Relaxed crystal structures

AgRhF4 (Cmmm), relaxed in r2SCAN:
{"group": "Cmmm", "cell": {"a": 7.465, "b": 7.607, "c": 3.11}, "sites": [["Ag", "2a", 0, 0, 0], ["Rh", "2c", 0.5, 0, 0.5], ["F", "4h", 0.2357, 0, 0.5], ["F", "4i", 0, 0.3319, 0]]}

AgAuF4 (C2/m), relaxed in r2SCAN:
{"group": "C2/m", "cell": {"a": 5.927, "b": 5.77, "c": 5.45, "beta": 101.61}, "sites": [["Ag", "2a", 0, 0, 0], ["Au", "2d", 0, 0.5, 0.5], ["F", "8j", 0.1565, 0.2685, 0.7337]]}

LiAuF4 (P21/c), relaxed in r2SCAN:
{"group": "P2_1/c", "cell": {"a": 4.985, "b": 5.322, "c": 5.569, "beta": 98.31}, "sites": [["Au", "2a", 0, 0, 0], ["Li", "2d", 0.5, 0, 0.5], ["F", "4e", 0.1867, 0.3171, 0.0461], ["F", "4e", 0.3169, 0.8356, 0.1766]]}

HgAuF4 (P-1), relaxed in r2SCAN:
{"group": "P-1", "cell": {"a": 4.31, "b": 7.611, "c": 6.6, "alpha": 116.53, "beta": 93.29, "gamma": 87.55}, "sites": [["Hg", "2i", 0.9249, 0.1817, 0.0935], ["Au", "2i", 0.4339, 0.3031, 0.6621], ["F", "2i", 0.4569, 0.2894, 0.3632], ["F", "2i", 0.0785, 0.4878, 0.7246], ["F", "2i", 0.7786, 0.1235, 0.6055], ["F", "2i", 0.4124, 0.3087, 0.9577]]}

HgAuF4 (P-1), relaxed in r2SCAN:
{"group": "P-1", "cell": {"a": 6.392, "b": 5.632, "c": 6.065, "alpha": 104.47, "beta": 84.52, "gamma": 95.79}, "sites": [["Hg", "2i", 0.1421, 0.8987, 0.0696], ["Au", "1f", 0.5, 0, 0.5], ["Au", "1g", 0, 0.5, 0.5], ["F", "2i", 0.4917, 0.8913, 0.1712], ["F", "2i", 0.7512, 0.3983, 0.3306], ["F", "2i", 0.1569, 0.54, 0.2198], ["F", "2i", 0.794, 0.947, 0.494]]}

HgAuF4 (P-1), relaxed in r2SCAN:
{"group": "P-1", "cell": {"a": 5.21, "b": 5.591, "c": 8.041, "alpha": 105.12, "beta": 68.19, "gamma": 91.63}, "sites": [["Hg", "2i", 0.8901, 0.8754, 0.8902], ["Au", "2i", 0.302, 0.7083, 0.3949], ["F", "2i", 0.2016, 0.0215, 0.582], ["F", "2i", 0.1917, 0.5518, 0.597], ["F", "2i", 0.4091, 0.8688, 0.1947], ["F", "2i", 0.4004, 0.3862, 0.2078]]}

AgAuF4 (P4/mcc), relaxed in r2SCAN:
{"group": "P4/mcc", "cell": {"a": 5.393, "c": 6.231}, "sites": [["Ag", "2a", 0, 0, 0.25], ["Au", "2d", 0.5, 0.5, 0], ["F", "8m", 0.3055, 0.1966, 0]]}

AgBiF4 (I41/amd), relaxed in r2SCAN:
{"group": "I4_1/amd", "origin": 2, "cell": {"a": 5.708, "c": 11.148}, "sites": [["Ag", "4a", 0, 0.75, 0.125], ["Bi", "4b", 0, 0.25, 0.375], ["F", "16f", 0.2728, 0, 0]]}

AgAuF4 (C2/m), relaxed in r2SCAN:
{"group": "C2/m", "cell": {"a": 7.251, "b": 6.668, "c": 4.049, "beta": 95.73}, "sites": [["Au", "2a", 0, 0, 0], ["Ag", "2d", 0, 0.5, 0.5], ["F", "4g", 0, 0.2923, 0], ["F", "4i", 0.1817, 0, 0.3887]]}
